Relaxed crystal structures

ScMnBe4 (F-43m), relaxed in r2SCAN:
{"group": "F-43m", "cell": {"a": 6.396}, "sites": [["Sc", "4a", 0, 0, 0], ["Mn", "4c", 0.25, 0.25, 0.25], ["Be", "16e", 0.6232, 0.6232, 0.6232]]}

ScMnBe4 (F-43m), no spin, relaxed in r2SCAN:
{"group": "F-43m", "cell": {"a": 6.299}, "sites": [["Sc", "4a", 0, 0, 0], ["Mn", "4c", 0.25, 0.25, 0.25], ["Be", "16e", 0.6227, 0.6227, 0.6227]]}

ScCr2Be6 (R-3m), relaxed in r2SCAN:
{"group": "R-3m", "cell": {"a": 4.488, "c": 33.405}, "sites": [["Sc", "6c", 0, 0, 0.0437], ["Cr", "6c", 0, 0, 0.2583], ["Cr", "6c", 0, 0, 0.1802], ["Be", "3b", 0, 0, 0.5], ["Be", "6c", 0, 0, 0.3917], ["Be", "9e", 0.5, 0, 0], ["Be", "18h", 0.4999, 0.5001, 0.2193]]}

CrBe2 (P63/mmc), relaxed in r2SCAN:
{"group": "P6_3/mmc", "cell": {"a": 4.307, "c": 7.08}, "sites": [["Cr", "4f", "1/3", "2/3", 0.0646], ["Be", "2a", 0, 0, 0], ["Be", "6h", 0.8318, 0.6636, 0.25]]}

ScPd2Au7 (Cmmm), relaxed in r2SCAN:
{"group": "Cmmm", "cell": {"a": 3.999, "b": 20.521, "c": 4.158}, "sites": [["Sc", "2a", 0, 0, 0], ["Au", "2c", 0.5, 0, 0.5], ["Pd", "4i", 0, 0.4047, 0], ["Au", "4j", 0, 0.0988, 0.5], ["Au", "4i", 0, 0.1997, 0], ["Au", "4j", 0, 0.3022, 0.5]]}

ScRu2Au3Zn4 (R-3m), relaxed in r2SCAN:
{"group": "R-3m", "cell": {"a": 4.383, "c": 27.626}, "sites": [["Sc", "3a", 0, 0, 0], ["Ru", "6c", 0, 0, 0.1002], ["Zn", "6c", 0, 0, 0.1943], ["Au", "6c", 0, 0, 0.2861], ["Zn", "6c", 0, 0, 0.4008], ["Au", "3b", 0, 0, 0.5]]}

ScRh2Cu5Zn2 (P4/mmm), relaxed in r2SCAN:
{"group": "P4/mmm", "cell": {"a": 3.084, "c": 13.789}, "sites": [["Sc", "1a", 0, 0, 0], ["Rh", "2h", 0.5, 0.5, 0.1178], ["Zn", "2g", 0, 0, 0.2209], ["Cu", "2h", 0.5, 0.5, 0.3173], ["Cu", "2g", 0, 0, 0.4086], ["Cu", "1d", 0.5, 0.5, 0.5]]}

ScRu2Cu3Zn4 (P4/mmm), relaxed in r2SCAN:
{"group": "P4/mmm", "cell": {"a": 3.107, "c": 14.022}, "sites": [["Sc", "1a", 0, 0, 0], ["Ru", "2h", 0.5, 0.5, 0.1162], ["Zn", "2g", 0, 0, 0.2133], ["Cu", "2h", 0.5, 0.5, 0.3115], ["Zn", "2g", 0, 0, 0.4051], ["Cu", "1d", 0.5, 0.5, 0.5]]}

ScPd2CuAu6 (Cmmm), relaxed in r2SCAN:
{"group": "Cmmm", "cell": {"a": 3.927, "b": 20.463, "c": 4.118}, "sites": [["Sc", "2a", 0, 0, 0], ["Cu", "2c", 0.5, 0, 0.5], ["Pd", "4i", 0, 0.4088, 0], ["Au", "4j", 0, 0.0931, 0.5], ["Au", "4i", 0, 0.1986, 0], ["Au", "4j", 0, 0.3042, 0.5]]}

Sc2Ir3Cu6Zn6 (I4/mmm), relaxed in r2SCAN:
{"group": "I4/mmm", "cell": {"a": 3.088, "c": 48.487}, "sites": [["Ir", "2a", 0, 0, 0], ["Sc", "4e", 0, 0, 0.4654], ["Ir", "4e", 0, 0, 0.0688], ["Zn", "4e", 0, 0, 0.4017], ["Cu", "4e", 0, 0, 0.1263], ["Zn", "4e", 0, 0, 0.3459], ["Cu", "4e", 0, 0, 0.1815], ["Zn", "4e", 0, 0, 0.2903], ["Cu", "4e", 0, 0, 0.2365]]}
